Relaxed point defects in LaAsTe (Pnma)

Each is one defect in a periodic cell, named by the atoms that it adds and removes. Nearby atoms may have rearranged, and its site needn't be the most stable one. Unless it was free, the lattice is the bulk crystal's, which may come from another functional.

As in place of one La atom (As17La15Te16, charge +3, atomic moments summing to 0.5 μB), loosely relaxed in r2SCAN+rVV10:
48
Lattice="-7.9009 -8.3577 0 7.9009 -8.3577 0 -7.9009 0 10.343" pbc="T T T"
As -5.191 -8.466 0.13
As -2.946 -12.037 0.411
As 4.716 -11.383 0.363
As 4.684 -7.453 0.358
As -3.357 -6.974 0.441
Te -0.942 -13.562 1.462
La 1.747 -11.57 1.533
Te -0.651 -5.195 1.513
La 1.839 -3.174 1.482
Te -0.738 -9.44 1.566
La 1.766 -7.364 1.567
Te -0.638 -0.978 1.616
As -6.481 -7.64 2.434
Te 3.198 -9.48 3.546
La -2.157 -7.28 3.509
Te -4.749 -5.32 3.515
La -2.199 -3.197 3.525
La -2.318 -15.699 3.613
Te -4.705 -13.563 3.58
La -2.186 -11.48 3.585
Te -4.77 -9.366 3.581
As -7.228 -11.523 4.74
As 0.719 -11.523 4.714
As 0.72 -7.317 4.718
As -7.303 -7.352 4.934
As -0.681 -9.402 5.523
As -0.666 -5.265 5.522
As -8.63 -5.224 5.526
As -8.718 -9.531 5.6
Te -3.215 -7.392 6.641
La -5.699 -1.091 6.636
La -5.65 -13.572 6.73
Te -3.204 -11.481 6.671
La -5.683 -5.248 6.739
La -5.747 -9.452 6.806
Te -11.121 -7.364 6.796
Te -3.184 -3.136 6.754
La -1.701 -5.345 8.57
Te -7.224 -11.527 8.745
La -1.714 -9.423 8.681
Te -7.212 -7.342 8.747
La -9.609 -5.156 8.691
Te -7.069 -3.103 8.734
Te -6.958 -15.753 8.801
La -9.701 -9.421 8.861
As -4.574 -13.329 9.884
As -4.636 -9.432 9.899
As -4.54 -5.421 9.909

As in place of one La atom (As17La15Te16, charge -1, atomic moments summing to 0.5 μB), loosely relaxed in r2SCAN+rVV10:
48
Lattice="-7.9009 -8.3577 0 7.9009 -8.3577 0 -7.9009 0 10.343" pbc="T T T"
As 4.695 -11.377 0.417
As 4.65 -7.346 0.429
As -3.233 -11.669 0.465
As -3.347 -7.012 0.514
As -5.581 -8.057 0.953
Te -0.775 -13.614 1.563
La 1.739 -11.587 1.618
Te -0.741 -9.407 1.583
La 1.745 -7.343 1.635
Te -0.722 -5.218 1.567
La 1.704 -3.14 1.633
Te -0.762 -1.048 1.58
Te -4.684 -9.358 3.534
La -2.16 -15.672 3.561
Te -4.708 -13.586 3.642
La -2.201 -11.496 3.573
Te 3.196 -9.403 3.617
La -2.23 -7.268 3.559
Te -4.712 -5.231 3.628
La -2.225 -3.125 3.591
As -7.226 -7.274 4.749
As -7.245 -11.464 4.809
As 0.693 -11.484 4.776
As 0.676 -7.295 4.785
As -8.629 -9.391 5.622
As -0.716 -9.393 5.579
As -8.601 -5.229 5.605
As -0.726 -5.217 5.604
Te -3.308 -11.449 6.72
Te -11.16 -7.324 6.749
Te -3.237 -7.312 6.738
La -5.733 -13.581 6.831
La -5.767 -9.362 6.782
La -5.718 -5.226 6.767
Te -3.217 -3.132 6.789
La -5.744 -1.065 6.752
La -1.78 -9.376 8.747
La -9.716 -5.171 8.717
Te -7.227 -11.459 8.786
La -9.675 -9.342 8.795
Te -7.204 -7.275 8.8
La -1.764 -5.246 8.764
Te -7.236 -3.139 8.757
Te -7.116 -15.699 8.866
As -12.551 -9.804 9.792
As -4.609 -13.389 9.96
As -4.664 -9.393 9.965
As -4.655 -5.302 9.975

As in place of one La atom (As17La15Te16, charge -3, atomic moments summing to 0.5 μB), loosely relaxed in r2SCAN+rVV10:
48
Lattice="-7.9009 -8.3577 0 7.9009 -8.3577 0 -7.9009 0 10.343" pbc="T T T"
As -3.212 -11.472 0.398
As 4.695 -11.42 0.364
As -3.224 -7.299 0.404
As 4.648 -7.289 0.38
Te -0.696 -13.688 1.531
Te -0.649 -9.425 1.521
Te -0.683 -5.188 1.51
Te -0.894 -1.101 1.523
La 1.803 -11.631 1.582
La -6.123 -11.369 1.625
La 1.79 -7.3 1.562
As -6.452 -8.137 2.428
La -2.083 -11.544 3.532
La -2.161 -7.287 3.497
La -2.184 -15.627 3.587
Te -4.679 -13.566 3.576
Te 3.228 -9.383 3.573
Te -4.661 -5.27 3.597
La -2.246 -3.184 3.58
Te -4.47 -9.465 3.717
As -7.333 -7.652 4.713
As 0.72 -7.277 4.738
As -7.216 -11.583 4.757
As 0.686 -11.385 4.786
As -8.621 -9.614 5.533
As -0.671 -9.285 5.542
As -0.702 -5.248 5.555
As -8.533 -4.923 5.562
Te -3.339 -11.447 6.706
Te -11.127 -7.298 6.685
Te -3.28 -7.267 6.709
La -5.779 -5.206 6.665
La -5.725 -13.607 6.815
La -5.762 -9.417 6.775
Te -3.287 -3.137 6.751
La -5.732 -0.998 6.79
La -9.708 -9.366 8.729
La -1.782 -9.344 8.651
Te -7.203 -7.269 8.721
La -9.695 -5.159 8.665
La -1.771 -5.224 8.732
Te -7.19 -15.659 8.807
Te -7.214 -11.483 8.785
Te -7.179 -3.085 8.78
As -4.636 -9.385 9.929
As -4.647 -5.159 9.922
As -12.529 -9.361 9.998
As -12.499 -5.264 9.954

Te in place of one La atom (As16La15Te17, charge +1), loosely relaxed in r2SCAN+rVV10:
48
Lattice="-7.9009 -8.3577 0 7.9009 -8.3577 0 -7.9009 0 10.343" pbc="T T T"
As -3.178 -11.557 0.396
As -3.218 -7.313 0.44
As 4.662 -7.338 0.363
As -3.178 -3.096 0.364
Te -0.761 -13.607 1.54
La 1.809 -11.559 1.548
Te -0.685 -9.446 1.548
Te -0.667 -5.228 1.534
La -6.074 -11.479 1.574
La 1.784 -7.338 1.57
Te -0.732 -1.051 1.556
Te -6.659 -7.311 2.296
La -2.167 -7.321 3.511
La -2.192 -3.2 3.511
La -2.309 -15.688 3.573
Te -4.691 -13.576 3.602
La -2.187 -11.477 3.568
Te 3.202 -9.452 3.592
Te -4.704 -9.38 3.627
Te -4.71 -5.267 3.621
As 0.729 -11.454 4.746
As -7.225 -11.536 4.754
As 0.724 -7.32 4.75
As -7.322 -7.315 4.965
As -0.665 -9.407 5.541
As -0.691 -5.277 5.539
As -8.654 -5.187 5.536
As -8.721 -9.55 5.552
Te -3.185 -11.53 6.709
Te -11.116 -7.317 6.725
Te -3.227 -7.318 6.69
Te -3.152 -3.115 6.689
La -5.71 -13.603 6.799
La -5.682 -9.468 6.769
La -5.683 -5.184 6.781
La -5.697 -1.038 6.798
La -1.72 -9.377 8.672
Te -7.139 -7.318 8.712
La -1.723 -5.246 8.673
Te -7.078 -15.683 8.848
Te -7.186 -11.49 8.764
La -9.677 -9.371 8.764
La -9.654 -5.239 8.753
Te -7.152 -3.136 8.77
As -4.616 -9.407 9.908
As -4.61 -5.227 9.915
As -12.526 -9.367 10.004
As -12.498 -5.225 9.983

Te in place of one La atom (As16La15Te17, charge -1), relaxed in r2SCAN+rVV10:
48
Lattice="-7.9009 -8.3577 0 7.9009 -8.3577 0 -7.9009 0 10.343" pbc="T T T"
As 4.697 -11.327 0.422
As 4.652 -7.335 0.428
As -3.148 -11.692 0.484
As -3.161 -6.833 0.58
Te -5.561 -8.049 0.997
Te -0.732 -5.201 1.54
La 1.712 -3.115 1.512
Te -0.718 -13.648 1.563
La 1.75 -11.564 1.617
Te -0.74 -9.386 1.601
La 1.747 -7.323 1.625
Te -0.813 -1.054 1.575
La -2.177 -15.664 3.56
Te -4.722 -13.553 3.613
La -2.164 -11.517 3.559
Te -4.642 -9.395 3.579
Te 3.18 -9.391 3.626
La -2.211 -7.24 3.596
La -2.234 -3.119 3.6
Te -4.719 -5.213 3.65
As -7.224 -7.275 4.735
As -7.242 -11.456 4.777
As 0.72 -11.483 4.765
As 0.696 -7.284 4.78
As -8.629 -9.384 5.612
As -0.692 -9.382 5.569
As -8.583 -5.234 5.573
As -0.711 -5.195 5.603
Te -3.338 -11.425 6.681
Te -11.175 -7.332 6.748
Te -3.248 -7.289 6.747
La -5.72 -13.565 6.811
La -5.78 -9.344 6.79
La -5.724 -5.204 6.787
Te -3.217 -3.111 6.816
La -5.743 -1.085 6.768
La -9.723 -5.15 8.642
La -1.802 -9.378 8.725
Te -7.349 -3.149 8.704
Te -7.129 -15.703 8.813
La -9.648 -13.581 8.772
Te -7.205 -11.455 8.787
La -9.634 -9.318 8.828
Te -7.199 -7.242 8.794
As -12.424 -9.932 9.719
As -4.563 -13.34 9.989
As -4.675 -9.363 9.969
As -4.609 -5.287 9.982

Te in place of one La atom (As16La15Te17, charge -3), relaxed in r2SCAN+rVV10:
48
Lattice="-7.9009 -8.3577 0 7.9009 -8.3577 0 -7.9009 0 10.343" pbc="T T T"
As -3.18 -11.652 0.423
As 4.68 -11.345 0.443
As 4.65 -7.313 0.425
As -3.088 -6.855 0.682
Te -5.427 -8.061 0.794
Te -0.75 -13.633 1.538
La -6.113 -11.338 1.578
Te -0.732 -9.388 1.605
Te -0.643 -5.152 1.575
Te -0.789 -0.999 1.559
La 1.747 -11.587 1.657
La 1.755 -7.306 1.652
La -2.16 -15.659 3.558
Te -4.697 -13.545 3.608
La -2.19 -11.505 3.592
Te 3.223 -9.395 3.607
La -2.193 -3.105 3.585
La -2.191 -7.262 3.662
Te -4.673 -5.221 3.666
Te -4.594 -9.423 3.774
As -7.203 -7.286 4.744
As 0.655 -11.563 4.77
As -7.21 -11.369 4.78
As 0.627 -7.286 4.779
As -0.66 -9.468 5.56
As -8.607 -9.348 5.611
As -8.607 -5.273 5.594
As -0.634 -5.142 5.56
Te -3.326 -11.486 6.744
La -5.792 -1.09 6.71
La -5.765 -13.579 6.768
La -5.762 -9.387 6.83
Te -11.193 -7.331 6.763
Te -3.313 -7.293 6.777
La -5.744 -5.199 6.794
Te -3.224 -3.109 6.766
Te -7.332 -15.678 8.544
La -1.833 -9.376 8.715
La -9.748 -5.177 8.712
La -1.784 -5.215 8.724
Te -7.379 -3.154 8.734
Te -7.206 -11.48 8.816
La -9.635 -9.342 8.812
Te -7.205 -7.252 8.814
As -12.451 -9.927 9.569
As -4.686 -9.373 10
As -4.635 -5.26 9.979
As -4.561 -13.384 10.062

Te in place of one La atom (As16La15Te17, charge -5), loosely relaxed in r2SCAN+rVV10:
48
Lattice="-7.9009 -8.3577 0 7.9009 -8.3577 0 -7.9009 0 10.343" pbc="T T T"
As 4.67 -7.218 0.348
As -3.213 -11.468 0.394
As 4.689 -11.34 0.357
As -3.296 -7.371 0.398
Te -0.838 -13.452 1.442
Te -1.222 -1.293 1.39
La 1.867 -11.659 1.547
Te -0.571 -9.427 1.551
La 1.834 -7.271 1.575
Te -0.634 -5.174 1.553
La -6.108 -11.191 1.689
Te -6.827 -7.949 2.301
La -2.044 -15.628 3.498
La -2.13 -7.305 3.5
Te -4.629 -13.552 3.576
La -2.046 -11.524 3.609
Te 3.265 -9.364 3.581
Te -4.627 -5.281 3.627
La -2.234 -3.213 3.644
Te -4.328 -9.487 3.777
As 0.78 -7.298 4.744
As -7.187 -11.579 4.788
As 0.754 -11.411 4.788
As -7.327 -7.622 4.881
As -0.586 -9.308 5.535
As -8.59 -9.628 5.576
As -0.647 -5.233 5.564
As -8.453 -4.954 5.557
Te -11.071 -7.323 6.641
Te -3.301 -11.529 6.746
Te -3.279 -7.254 6.694
La -5.751 -5.182 6.727
La -5.695 -9.456 6.771
Te -3.276 -3.122 6.772
La -5.71 -1.006 6.829
La -5.69 -13.658 6.859
La -1.814 -9.366 8.58
Te -7.192 -7.282 8.721
La -1.769 -5.21 8.695
Te -7.298 -15.693 8.795
Te -7.162 -11.489 8.783
La -9.687 -9.372 8.764
La -9.723 -5.217 8.756
Te -7.228 -3.092 8.801
As -12.515 -9.418 9.933
As -4.62 -9.293 9.927
As -12.497 -5.459 9.936
As -4.653 -5.128 9.922

Te in place of one La atom (As16La15Te17, charge -2, atomic moments summing to 0.6 μB), relaxed in r2SCAN+rVV10:
48
Lattice="-7.9009 -8.3577 0 7.9009 -8.3577 0 -7.9009 0 10.343" pbc="T T T"
As 4.686 -11.334 0.431
As 4.653 -7.323 0.428
As -3.158 -11.677 0.458
As -3.126 -6.835 0.623
Te -5.485 -8.033 0.896
Te -0.739 -13.638 1.55
La 1.749 -11.575 1.634
La -6.146 -11.413 1.552
Te -0.736 -9.392 1.602
La 1.753 -7.316 1.637
Te -0.681 -5.175 1.562
Te -0.787 -1.025 1.569
La -2.165 -15.666 3.558
Te -4.71 -13.558 3.615
La -2.18 -11.515 3.576
Te 3.2 -9.393 3.618
La -2.206 -7.255 3.622
Te -4.697 -5.217 3.649
La -2.212 -3.11 3.59
Te -4.613 -9.424 3.701
As -7.212 -7.282 4.74
As 0.686 -11.518 4.768
As -7.22 -11.414 4.777
As 0.666 -7.28 4.776
As -8.615 -9.37 5.613
As -0.685 -9.428 5.565
As -8.596 -5.252 5.583
As -0.675 -5.178 5.578
Te -3.326 -11.455 6.719
La -5.77 -1.085 6.744
La -5.742 -13.568 6.79
La -5.769 -9.369 6.812
Te -11.183 -7.329 6.754
Te -3.284 -7.297 6.763
La -5.735 -5.203 6.786
Te -3.225 -3.109 6.791
Te -7.239 -15.682 8.651
La -1.814 -9.372 8.725
La -9.735 -5.162 8.675
La -1.769 -5.222 8.741
Te -7.364 -3.153 8.72
Te -7.21 -11.464 8.803
La -9.644 -9.331 8.82
Te -7.204 -7.25 8.801
As -12.446 -9.928 9.666
As -4.564 -13.352 10.017
As -4.681 -9.367 9.983
As -4.621 -5.273 9.979

Te in place of one La atom (As16La15Te17, charge -4, atomic moments summing to 0.6 μB), loosely relaxed in r2SCAN+rVV10:
48
Lattice="-7.9009 -8.3577 0 7.9009 -8.3577 0 -7.9009 0 10.343" pbc="T T T"
As -3.188 -11.485 0.415
As 4.68 -11.377 0.359
As -3.242 -7.332 0.403
As 4.653 -7.243 0.358
Te -1.155 -1.204 1.41
Te -0.763 -13.591 1.508
Te -0.605 -9.434 1.544
Te -0.66 -5.177 1.54
La 1.836 -11.644 1.566
La 1.811 -7.289 1.573
La -6.111 -11.273 1.683
Te -6.564 -8.131 2.197
La -2.151 -15.633 3.55
La -2.126 -7.294 3.515
Te -4.654 -13.555 3.588
La -2.042 -11.534 3.595
Te 3.23 -9.385 3.589
Te -4.645 -5.267 3.618
La -2.246 -3.19 3.623
Te -4.324 -9.482 3.795
As -7.325 -7.611 4.735
As 0.753 -7.292 4.749
As -7.211 -11.552 4.771
As 0.733 -11.424 4.804
As -8.601 -9.584 5.541
As -0.604 -9.306 5.553
As -0.661 -5.225 5.562
As -8.493 -4.957 5.592
Te -3.328 -11.488 6.731
Te -11.1 -7.305 6.679
Te -3.273 -7.252 6.708
La -5.748 -5.178 6.719
La -5.711 -13.625 6.839
La -5.732 -9.428 6.764
Te -3.273 -3.117 6.774
La -5.714 -1.005 6.819
La -1.809 -9.358 8.599
Te -7.191 -7.271 8.717
La -9.701 -5.179 8.719
La -1.768 -5.208 8.722
Te -7.251 -15.676 8.793
Te -7.18 -11.478 8.785
La -9.68 -9.366 8.752
Te -7.204 -3.078 8.806
As -4.634 -9.339 9.927
As -12.501 -5.378 9.949
As -4.646 -5.144 9.931
As -12.49 -9.403 9.972

Te in place of one As atom (As15La16Te17, charge -1), loosely relaxed in r2SCAN+rVV10:
48
Lattice="-7.9009 -8.3577 0 7.9009 -8.3577 0 -7.9009 0 10.343" pbc="T T T"
As -3.258 -11.504 0.414
As -3.245 -7.319 0.402
As 4.635 -7.314 0.408
As -3.257 -3.139 0.406
Te -0.716 -13.611 1.577
La -6.135 -11.506 1.627
La 1.763 -11.505 1.64
Te -0.709 -9.415 1.558
La -6.119 -7.359 1.615
La 1.765 -7.332 1.615
Te -0.723 -5.245 1.551
Te -0.738 -1.058 1.572
La -2.244 -15.648 3.608
Te -4.667 -13.577 3.61
La -2.155 -11.474 3.603
Te -4.604 -9.451 3.596
Te 3.254 -9.401 3.612
La -2.195 -7.326 3.564
Te -4.656 -5.236 3.609
La -2.191 -3.157 3.553
As -7.218 -11.636 4.784
As 0.663 -11.333 4.817
Te -7.318 -7.472 4.795
As 0.691 -7.282 4.788
As -8.617 -9.703 5.613
As -0.694 -9.275 5.609
As -0.731 -5.281 5.591
As -8.558 -4.852 5.612
Te -11.118 -7.308 6.746
Te -3.289 -7.294 6.747
La -5.774 -5.18 6.746
Te -3.255 -3.135 6.744
La -5.707 -13.594 6.804
Te -3.303 -11.463 6.761
La -5.725 -9.45 6.794
La -5.711 -1.024 6.79
La -1.783 -9.376 8.733
La -9.659 -5.174 8.706
La -1.785 -5.213 8.745
Te -7.188 -15.655 8.803
Te -7.189 -11.498 8.816
La -9.667 -9.399 8.75
Te -7.185 -7.295 8.786
Te -7.176 -3.084 8.823
As -12.547 -9.403 9.947
As -4.662 -5.212 9.943
As -4.643 -13.575 9.952
As -4.658 -9.401 9.955

Te in place of one As atom (As31La32Te33, charge +1), relaxed in r2SCAN+rVV10:
96
Lattice="7.9009 -8.3577 10.343 -7.9009 -8.3577 10.343 7.9009 -8.3577 -10.343" pbc="T T T"
Te 7.167 -9.389 -8.755
La 5.605 -7.316 -6.79
As 8.555 -11.553 -5.545
As 7.053 -9.599 -4.712
Te 4.72 -11.467 -3.617
Te 4.681 -7.316 -3.595
La 10.078 -13.597 -3.55
La 6.132 -13.586 -1.597
La 6.127 -9.396 -1.552
Te 8.613 -11.508 -1.538
As 3.248 -13.57 -0.404
As 11.132 -13.583 -0.389
As 3.233 -9.401 -0.388
As 3.232 -5.222 -0.387
As 4.653 -15.675 0.397
As 12.527 -15.675 0.408
As 4.635 -11.495 0.413
As 4.628 -7.317 0.42
Te -0.735 -9.392 1.548
Te -0.731 -5.235 1.547
Te 7.158 -17.762 1.573
La 1.781 -15.674 1.56
La 9.639 -15.674 1.619
Te -0.734 -13.598 1.586
Te 7.159 -13.58 1.572
La 1.747 -11.49 1.62
La 9.647 -11.492 1.616
Te 7.172 -9.398 1.585
La 1.755 -7.315 1.623
La 1.748 -3.139 1.621
La -2.21 -11.465 3.519
La -2.21 -3.168 3.517
Te 3.229 -17.77 3.613
Te 11.099 -17.775 3.624
La 5.706 -15.674 3.576
Te 3.229 -13.571 3.612
Te 11.098 -13.568 3.624
La 5.709 -11.49 3.575
Te 3.217 -9.405 3.623
La -2.203 -7.315 3.555
La 5.701 -7.316 3.58
Te 3.214 -5.221 3.623
As 8.592 -19.847 4.785
Te 0.672 -15.672 4.789
As 8.588 -15.671 4.783
As 8.592 -11.494 4.785
As 0.655 -11.433 4.797
As 0.683 -7.314 4.78
As 7.194 -17.761 5.583
As 7.194 -13.586 5.582
As -0.844 -13.392 5.63
As -0.726 -9.371 5.58
As 7.197 -9.404 5.587
As -0.726 -5.259 5.58
Te 4.67 -19.865 6.742
Te 4.627 -15.671 6.738
Te -3.185 -11.518 6.729
Te 4.67 -11.479 6.744
Te -3.234 -7.314 6.735
Te 4.672 -7.315 6.748
La 10.083 -21.934 6.781
La 2.188 -17.822 6.821
La 10.074 -17.751 6.794
La 10.074 -13.59 6.794
La 2.188 -13.517 6.818
La 2.178 -9.385 6.793
La 6.127 -17.757 8.73
La 6.127 -13.585 8.731
La -1.769 -9.397 8.747
La 6.13 -21.942 8.752
Te 8.624 -19.852 8.791
Te 0.724 -15.67 8.767
Te 8.617 -15.674 8.79
La -1.776 -13.587 8.791
Te 0.711 -11.478 8.803
Te 8.623 -11.493 8.792
La 6.13 -9.4 8.752
Te 0.715 -7.315 8.798
As 3.241 -17.763 9.95
As 3.24 -13.575 9.949
As -4.652 -9.41 9.939
As 3.23 -9.398 9.953
As 4.633 -19.855 10.739
As 4.641 -15.676 10.738
As 4.632 -11.496 10.738
As -3.266 -11.497 10.756
Te -0.729 -13.587 11.927
La 1.752 -15.673 11.952
La 1.746 -11.494 11.958
La -2.192 -11.498 13.918
Te 3.205 -17.754 13.957
Te 3.202 -13.588 13.958
As 0.693 -15.671 15.126
As -0.704 -13.585 15.93
La 2.181 -17.764 17.124
Te 0.72 -15.672 19.113

As in place of one Te atom (As33La32Te31, charge -1), relaxed in r2SCAN+rVV10:
96
Lattice="7.9009 -8.3577 10.343 -7.9009 -8.3577 10.343 7.9009 -8.3577 -10.343" pbc="T T T"
Te 7.183 -9.413 -8.794
La 5.717 -7.315 -6.8
As 8.596 -11.484 -5.579
As 7.19 -9.405 -4.794
La 10.081 -13.571 -3.578
Te 4.698 -11.472 -3.608
Te 4.681 -7.318 -3.626
La 6.139 -13.568 -1.617
Te 8.639 -11.502 -1.555
La 6.249 -9.33 -1.611
As 3.259 -13.573 -0.406
As 11.155 -13.578 -0.409
As 3.288 -9.395 -0.42
As 3.287 -5.226 -0.418
As 4.653 -15.675 0.388
As 12.556 -15.676 0.387
As 4.672 -11.485 0.387
As 4.672 -7.317 0.393
Te -0.714 -9.405 1.546
Te -0.714 -5.225 1.546
Te 7.178 -17.76 1.558
La 1.769 -15.674 1.603
La 9.669 -15.674 1.599
Te -0.717 -13.574 1.554
Te 7.18 -13.583 1.557
La 1.783 -11.49 1.599
La 9.671 -11.492 1.603
Te 7.165 -9.421 1.569
La 1.78 -7.316 1.589
La 1.783 -3.137 1.6
La -2.192 -11.485 3.547
La -2.191 -7.316 3.534
La -2.192 -3.144 3.548
Te 3.219 -17.754 3.626
Te 11.129 -17.759 3.608
La 5.714 -15.67 3.559
Te 3.216 -13.582 3.625
Te 11.127 -13.581 3.606
La 5.711 -11.504 3.572
Te 3.235 -9.4 3.601
La 5.72 -7.313 3.564
Te 3.234 -5.223 3.601
As 8.603 -19.846 4.768
As 0.691 -15.668 4.758
As 8.602 -15.668 4.772
As 0.696 -11.495 4.765
As 8.601 -11.492 4.768
As 0.693 -7.312 4.757
As -0.709 -13.586 5.549
As 7.205 -17.76 5.572
As 7.204 -13.587 5.575
As -0.706 -9.409 5.554
As 7.208 -9.409 5.564
As -0.706 -5.224 5.554
Te 4.649 -19.832 6.738
Te 4.687 -15.672 6.733
Te -3.205 -11.515 6.734
Te 4.648 -11.514 6.735
Te -3.224 -7.315 6.719
Te 4.667 -7.314 6.73
La 10.096 -21.93 6.767
La 10.096 -17.76 6.783
La 2.127 -17.688 6.843
La 2.13 -13.651 6.843
La 10.097 -13.581 6.783
La 2.18 -9.411 6.765
La 6.139 -21.933 8.726
La 6.123 -17.759 8.73
As 0.726 -15.673 8.718
La -1.655 -13.653 8.73
La 6.118 -13.578 8.732
La -1.764 -9.413 8.725
La 6.135 -9.407 8.721
Te 8.625 -19.844 8.774
Te 8.617 -15.669 8.77
Te 0.735 -11.48 8.788
Te 8.624 -11.496 8.775
Te 0.722 -7.312 8.77
As 3.203 -17.714 9.909
As 3.205 -13.617 9.915
As -4.642 -9.405 9.937
As 3.253 -9.4 9.934
As 4.631 -19.854 10.722
As 4.619 -15.673 10.715
As -3.228 -11.507 10.73
As 4.63 -11.495 10.724
La 1.701 -15.674 11.815
Te -0.735 -13.566 11.91
La 1.768 -11.493 11.947
Te 3.208 -17.737 13.919
Te 3.207 -13.604 13.917
La -2.19 -11.483 13.915
As 0.706 -15.668 15.093
As -0.692 -13.58 15.909
La 2.194 -17.768 17.109
Te 0.731 -15.671 19.106
